Relaxed structures from a DFT study of CH3CH2CH2CH2 adsorbed on Ru(0001)

They can include metastable forms and reference structures, such as a clean host or a free molecule. Learned potentials proposed many of the starting structures, and made any amorphous part.

A slab (C4H9Ru64), relaxed in rev-vdW-DF2 with the first 32 atoms held:
77
Lattice="10.8425 0 0 -5.4212 9.3898 0 0 0 25" pbc="T T F"
Ru 0 1.565 6
Ru 2.711 1.565 6
Ru 5.421 1.565 6
Ru 8.132 1.565 6
Ru -1.355 3.912 6
Ru 1.355 3.912 6
Ru 4.066 3.912 6
Ru 6.777 3.912 6
Ru -2.711 6.26 6
Ru 0 6.26 6
Ru 2.711 6.26 6
Ru 5.421 6.26 6
Ru -4.066 8.607 6
Ru -1.355 8.607 6
Ru 1.355 8.607 6
Ru 4.066 8.607 6
Ru 1.355 0.783 8.138
Ru 4.066 0.783 8.138
Ru 6.777 0.783 8.138
Ru 9.487 0.783 8.138
Ru 0 3.13 8.138
Ru 2.711 3.13 8.138
Ru 5.421 3.13 8.138
Ru 8.132 3.13 8.138
Ru -1.355 5.477 8.138
Ru 1.355 5.477 8.138
Ru 4.066 5.477 8.138
Ru 6.777 5.477 8.138
Ru -2.711 7.825 8.138
Ru 0 7.825 8.138
Ru 2.711 7.825 8.138
Ru 5.421 7.825 8.138
Ru 0.003 1.558 10.271
Ru 2.719 1.564 10.276
Ru 5.423 1.564 10.27
Ru 8.144 1.563 10.271
Ru -1.349 3.909 10.271
Ru 1.366 3.902 10.27
Ru 4.075 3.909 10.273
Ru 6.785 3.908 10.264
Ru -2.703 6.258 10.264
Ru 0.001 6.262 10.263
Ru 2.72 6.256 10.269
Ru 5.428 6.258 10.268
Ru -4.06 8.601 10.274
Ru -1.351 8.598 10.253
Ru 1.349 8.596 10.255
Ru 4.076 8.601 10.276
Ru 1.352 0.779 12.332
Ru 4.051 0.783 12.331
Ru 6.787 0.808 12.338
Ru 9.517 0.791 12.328
Ru 0.003 3.123 12.332
Ru 2.718 3.128 12.335
Ru 8.148 3.15 12.327
Ru 5.42 3.155 12.327
Ru 1.356 5.432 12.313
Ru -1.356 5.476 12.328
Ru 4.081 5.464 12.33
Ru 6.778 5.476 12.336
Ru -2.708 7.814 12.327
Ru 5.444 7.822 12.335
Ru 0.048 7.827 12.386
Ru 2.689 7.828 12.364
C 1.172 8.066 14.23
H 6.842 0.92 14.308
H 2.29 7.761 14.278
H 4.357 0.344 14.591
H 0.734 7.261 14.849
C 6.473 0.029 14.93
C 5.083 0.377 15.443
H 5.315 2.539 15.416
H 7.201 0.083 15.767
C 5.015 1.741 16.117
H -0.68 8.968 16.126
H 3.994 1.966 16.455
H 5.685 1.788 16.989

A slab (C4H9Ru64), relaxed in rev-vdW-DF2 with the first 32 atoms held:
77
Lattice="10.8425 0 0 -5.4212 9.3898 0 0 0 25" pbc="T T F"
Ru 0 1.565 6
Ru 2.711 1.565 6
Ru 5.421 1.565 6
Ru 8.132 1.565 6
Ru -1.355 3.912 6
Ru 1.355 3.912 6
Ru 4.066 3.912 6
Ru 6.777 3.912 6
Ru -2.711 6.26 6
Ru 0 6.26 6
Ru 2.711 6.26 6
Ru 5.421 6.26 6
Ru -4.066 8.607 6
Ru -1.355 8.607 6
Ru 1.355 8.607 6
Ru 4.066 8.607 6
Ru 1.355 0.783 8.138
Ru 4.066 0.783 8.138
Ru 6.777 0.783 8.138
Ru 9.487 0.783 8.138
Ru 0 3.13 8.138
Ru 2.711 3.13 8.138
Ru 5.421 3.13 8.138
Ru 8.132 3.13 8.138
Ru -1.355 5.477 8.138
Ru 1.355 5.477 8.138
Ru 4.066 5.477 8.138
Ru 6.777 5.477 8.138
Ru -2.711 7.825 8.138
Ru 0 7.825 8.138
Ru 2.711 7.825 8.138
Ru 5.421 7.825 8.138
Ru 0.013 1.568 10.263
Ru 2.717 1.558 10.265
Ru 5.423 1.568 10.265
Ru 8.139 1.562 10.264
Ru -1.343 3.909 10.27
Ru 1.36 3.913 10.273
Ru 4.075 3.912 10.27
Ru 6.777 3.909 10.27
Ru -2.703 6.254 10.272
Ru 0.002 6.259 10.268
Ru 2.717 6.262 10.266
Ru 5.434 6.26 10.267
Ru -4.063 8.607 10.275
Ru -1.344 8.607 10.276
Ru 1.365 8.601 10.267
Ru 4.072 8.601 10.265
Ru 1.343 0.76 12.327
Ru 4.081 0.758 12.327
Ru 6.778 0.783 12.328
Ru 9.491 0.785 12.329
Ru -0.037 3.111 12.325
Ru 5.463 3.116 12.328
Ru 8.135 3.127 12.329
Ru -1.365 5.473 12.33
Ru 6.792 5.476 12.329
Ru -2.706 7.824 12.333
Ru 0.003 7.827 12.328
Ru 5.424 7.827 12.327
Ru 2.714 7.87 12.329
Ru 2.713 3.145 12.41
Ru 1.363 5.486 12.363
Ru 4.065 5.49 12.36
C 2.734 4.724 14.089
H 2.698 2.423 14.158
H 1.835 5.329 14.413
H 3.619 5.368 14.39
C 2.795 3.391 14.826
H 4.944 3.375 14.947
H 4.209 1.007 15.345
H 1.893 3.262 15.448
C 4.082 3.162 15.615
C 4.195 1.746 16.166
H 4.131 3.908 16.428
H 5.123 1.617 16.739
H 3.347 1.501 16.824

A slab (C4H9Ru64), relaxed in rev-vdW-DF2 with the first 32 atoms held:
77
Lattice="10.8425 0 0 -5.4212 9.3898 0 0 0 25" pbc="T T F"
Ru 0 1.565 6
Ru 2.711 1.565 6
Ru 5.421 1.565 6
Ru 8.132 1.565 6
Ru -1.355 3.912 6
Ru 1.355 3.912 6
Ru 4.066 3.912 6
Ru 6.777 3.912 6
Ru -2.711 6.26 6
Ru 0 6.26 6
Ru 2.711 6.26 6
Ru 5.421 6.26 6
Ru -4.066 8.607 6
Ru -1.355 8.607 6
Ru 1.355 8.607 6
Ru 4.066 8.607 6
Ru 1.355 0.783 8.138
Ru 4.066 0.783 8.138
Ru 6.777 0.783 8.138
Ru 9.487 0.783 8.138
Ru 0 3.13 8.138
Ru 2.711 3.13 8.138
Ru 5.421 3.13 8.138
Ru 8.132 3.13 8.138
Ru -1.355 5.477 8.138
Ru 1.355 5.477 8.138
Ru 4.066 5.477 8.138
Ru 6.777 5.477 8.138
Ru -2.711 7.825 8.138
Ru 0 7.825 8.138
Ru 2.711 7.825 8.138
Ru 5.421 7.825 8.138
Ru 1.362 8.604 10.243
Ru 0.006 1.562 10.27
Ru 2.72 1.561 10.272
Ru 5.431 1.561 10.271
Ru 8.136 1.561 10.27
Ru -1.352 3.911 10.277
Ru 1.363 3.911 10.267
Ru 4.076 3.91 10.277
Ru 6.784 3.907 10.259
Ru -2.705 6.258 10.262
Ru 0.006 6.257 10.268
Ru 2.718 6.26 10.271
Ru 5.431 6.257 10.264
Ru -4.059 8.604 10.271
Ru -1.347 8.604 10.272
Ru 4.07 8.603 10.276
Ru 1.357 0.774 12.33
Ru 4.031 0.796 12.328
Ru 9.532 0.801 12.326
Ru 0 3.132 12.33
Ru 2.718 3.134 12.33
Ru 8.149 3.146 12.324
Ru 5.414 3.15 12.323
Ru 1.36 5.435 12.324
Ru -1.355 5.48 12.325
Ru 4.072 5.48 12.325
Ru 6.778 5.475 12.332
Ru -2.714 7.823 12.327
Ru 5.431 7.825 12.328
Ru 6.779 0.787 12.444
Ru -0.026 7.808 12.363
Ru 2.737 7.816 12.363
C 1.338 8.592 14.032
H 6.793 1.495 14.167
H 0.444 7.934 14.318
H 2.244 7.968 14.337
C 6.703 0.5 14.818
H 4.556 0.499 14.966
H 7.613 0.617 15.43
H 5.273 2.868 15.377
C 5.423 0.712 15.625
C 5.306 2.122 16.191
H -0.028 9.349 16.432
H 4.386 2.236 16.78
H 6.161 2.368 16.839

A slab (C4H9Ru64), relaxed in rev-vdW-DF2 with the first 32 atoms held:
77
Lattice="10.8425 0 0 -5.4212 9.3898 0 0 0 25" pbc="T T F"
Ru 0 1.565 6
Ru 2.711 1.565 6
Ru 5.421 1.565 6
Ru 8.132 1.565 6
Ru -1.355 3.912 6
Ru 1.355 3.912 6
Ru 4.066 3.912 6
Ru 6.777 3.912 6
Ru -2.711 6.26 6
Ru 0 6.26 6
Ru 2.711 6.26 6
Ru 5.421 6.26 6
Ru -4.066 8.607 6
Ru -1.355 8.607 6
Ru 1.355 8.607 6
Ru 4.066 8.607 6
Ru 1.355 0.783 8.138
Ru 4.066 0.783 8.138
Ru 6.777 0.783 8.138
Ru 9.487 0.783 8.138
Ru 0 3.13 8.138
Ru 2.711 3.13 8.138
Ru 5.421 3.13 8.138
Ru 8.132 3.13 8.138
Ru -1.355 5.477 8.138
Ru 1.355 5.477 8.138
Ru 4.066 5.477 8.138
Ru 6.777 5.477 8.138
Ru -2.711 7.825 8.138
Ru 0 7.825 8.138
Ru 2.711 7.825 8.138
Ru 5.421 7.825 8.138
Ru 8.139 1.561 10.244
Ru 0.005 1.558 10.272
Ru 2.717 1.556 10.276
Ru 5.427 1.559 10.268
Ru -1.35 3.906 10.273
Ru 1.362 3.907 10.271
Ru 4.076 3.908 10.268
Ru 6.786 3.909 10.271
Ru -2.701 6.256 10.263
Ru 0.008 6.255 10.273
Ru 2.719 6.257 10.271
Ru 5.431 6.258 10.276
Ru -4.06 8.604 10.261
Ru -1.347 8.601 10.263
Ru 1.362 8.604 10.272
Ru 4.074 8.607 10.273
Ru 1.383 0.783 12.322
Ru 4.07 0.777 12.325
Ru 2.715 3.122 12.329
Ru 5.393 3.147 12.322
Ru 0.04 3.157 12.327
Ru -1.349 5.479 12.329
Ru 1.353 5.477 12.33
Ru 4.075 5.476 12.329
Ru 6.784 5.477 12.325
Ru -2.709 7.824 12.331
Ru -0.001 7.817 12.328
Ru 2.707 7.777 12.329
Ru 5.438 7.799 12.323
Ru 6.756 0.763 12.36
Ru 9.493 0.781 12.443
Ru 8.141 3.152 12.362
C 8.115 1.546 14.035
H 10.124 0.438 14.161
H 7.098 1.1 14.321
H 8.03 2.642 14.339
C 9.213 0.849 14.817
H 2.725 8.375 14.954
H 9.767 1.576 15.434
H 5.135 7.814 15.359
C 3.342 9.017 15.616
C 4.507 8.211 16.176
H 2.674 9.36 16.426
H 4.149 7.353 16.762
H 5.148 8.826 16.826

A slab (C4H9Ru64), relaxed in rev-vdW-DF2 with the first 32 atoms held:
77
Lattice="10.8425 0 0 -5.4212 9.3898 0 0 0 25" pbc="T T F"
Ru 0 1.565 6
Ru 2.711 1.565 6
Ru 5.421 1.565 6
Ru 8.132 1.565 6
Ru -1.355 3.912 6
Ru 1.355 3.912 6
Ru 4.066 3.912 6
Ru 6.777 3.912 6
Ru -2.711 6.26 6
Ru 0 6.26 6
Ru 2.711 6.26 6
Ru 5.421 6.26 6
Ru -4.066 8.607 6
Ru -1.355 8.607 6
Ru 1.355 8.607 6
Ru 4.066 8.607 6
Ru 1.355 0.783 8.138
Ru 4.066 0.783 8.138
Ru 6.777 0.783 8.138
Ru 9.487 0.783 8.138
Ru 0 3.13 8.138
Ru 2.711 3.13 8.138
Ru 5.421 3.13 8.138
Ru 8.132 3.13 8.138
Ru -1.355 5.477 8.138
Ru 1.355 5.477 8.138
Ru 4.066 5.477 8.138
Ru 6.777 5.477 8.138
Ru -2.711 7.825 8.138
Ru 0 7.825 8.138
Ru 2.711 7.825 8.138
Ru 5.421 7.825 8.138
Ru -2.707 6.261 10.244
Ru 0.011 1.555 10.277
Ru 2.717 1.565 10.271
Ru 5.43 1.557 10.266
Ru 8.143 1.56 10.268
Ru -1.351 3.919 10.269
Ru 1.371 3.899 10.262
Ru 4.07 3.908 10.268
Ru 6.788 3.911 10.266
Ru -0.008 6.256 10.268
Ru 2.729 6.258 10.276
Ru 5.426 6.251 10.273
Ru -4.055 8.605 10.275
Ru -1.348 8.598 10.272
Ru 1.363 8.599 10.268
Ru 4.069 8.606 10.273
Ru 1.374 0.762 12.335
Ru 4.07 0.785 12.332
Ru 6.782 0.78 12.331
Ru 9.487 0.768 12.332
Ru 2.744 3.105 12.327
Ru 5.421 3.125 12.331
Ru 8.097 3.102 12.323
Ru 1.382 5.486 12.332
Ru 4.103 5.473 12.332
Ru 6.785 5.476 12.325
Ru -2.711 7.821 12.328
Ru 0 7.842 12.334
Ru 2.734 7.843 12.329
Ru 5.425 7.821 12.333
Ru -0.018 3.141 12.361
Ru -1.314 5.43 12.385
C -0.451 4.614 14.216
H -0.2 3.49 14.297
H 1.629 5.529 14.276
H -0.155 7.363 14.607
H -1.377 4.652 14.82
C 0.676 5.386 14.904
H 2.25 7.679 15.314
C 0.285 6.757 15.438
H 1.104 4.772 15.722
C 1.452 7.514 16.058
H -0.542 6.639 16.161
H 1.136 8.5 16.426
H 1.888 6.956 16.901
